Relaxed surfaces of In4Se3S (P63/mmc)

Miller indices refer to the conventional cell with roughly a = 7.9 Å, c = 16.6 Å. A slab's termination, or an adsorbate's site, needn't be the most stable one. Unless it was free, the lattice is the bulk crystal's, which may come from another functional.

A (0001) slab (16 In, 4 S and 12 Se atoms), relaxed in r2SCAN+rVV10:
32
Lattice="7.9565 0 0 -3.9782 6.8905 0 0 0 28.1023" pbc="T T F"
Se 0 2.294 7.163
Se -1.992 5.744 7.163
Se 1.992 5.744 7.163
S 3.978 2.297 7.333
In 0 4.594 8.447
In 2.008 1.159 8.452
In 5.949 1.159 8.452
In 3.978 4.572 8.452
In 2.009 1.16 11.241
In 5.948 1.16 11.241
In 0 4.594 11.228
In 3.978 4.571 11.241
S 3.978 2.297 12.365
Se 0 2.301 12.521
Se -1.986 5.74 12.521
Se 1.986 5.74 12.521
Se 1.993 1.15 15.581
Se 5.964 1.15 15.581
Se 3.978 4.59 15.581
S 0 4.594 15.738
In 0 2.32 16.861
In 3.978 2.297 16.875
In -1.969 5.731 16.861
In 1.969 5.731 16.861
In 0 2.318 19.65
In 3.978 2.297 19.655
In -1.971 5.731 19.65
In 1.971 5.731 19.65
S 0 4.594 20.77
Se 1.987 1.147 20.939
Se 5.97 1.147 20.939
Se 3.978 4.597 20.939

A (0001) slab (32 In, 8 S and 24 Se atoms), relaxed in r2SCAN+rVV10 with the first 32 atoms held:
64
Lattice="7.9565 0 0 -3.9782 6.8905 0 0 0 44.9239" pbc="T T F"
Se 1.99 1.149 15.581
Se 5.966 1.149 15.581
Se 3.978 4.592 15.581
S 0 4.594 15.732
In 0 2.322 16.862
In 3.978 2.297 16.867
In -1.967 5.729 16.862
In 1.967 5.729 16.862
In 3.978 2.297 19.646
In 0 2.322 19.651
In -1.967 5.729 19.651
In 1.967 5.729 19.651
S 0 4.594 20.781
Se 1.99 1.149 20.932
Se 5.966 1.149 20.932
Se 3.978 4.592 20.932
Se 0 2.298 23.992
Se -1.988 5.741 23.992
Se 1.988 5.741 23.992
S 3.978 2.297 24.143
In 2.011 1.161 25.272
In 5.945 1.161 25.272
In 0 4.594 25.278
In 3.978 4.568 25.272
In 2.011 1.161 28.062
In 5.945 1.161 28.062
In 0 4.594 28.056
In 3.978 4.568 28.062
S 3.978 2.297 29.192
Se 0 2.298 29.343
Se -1.988 5.741 29.343
Se 1.988 5.741 29.343
Se 0 2.294 7.163
Se -1.992 5.744 7.163
Se 1.992 5.744 7.163
S 3.978 2.297 7.333
In 0 4.594 8.447
In 2.008 1.159 8.452
In 5.949 1.159 8.452
In 3.978 4.572 8.452
In 2.009 1.16 11.241
In 5.948 1.16 11.241
In 0 4.594 11.228
In 3.978 4.571 11.241
S 3.978 2.297 12.365
Se 0 2.301 12.521
Se -1.986 5.74 12.521
Se 1.986 5.74 12.521
Se 1.993 1.15 32.403
Se 5.964 1.15 32.403
Se 3.978 4.59 32.403
S 0 4.594 32.559
In 0 2.32 33.683
In 3.978 2.297 33.696
In -1.969 5.731 33.683
In 1.969 5.731 33.683
In 0 2.318 36.472
In 3.978 2.297 36.477
In -1.971 5.731 36.472
In 1.971 5.731 36.472
S 0 4.594 37.591
Se 1.987 1.147 37.761
Se 5.97 1.147 37.761
Se 3.978 4.597 37.761
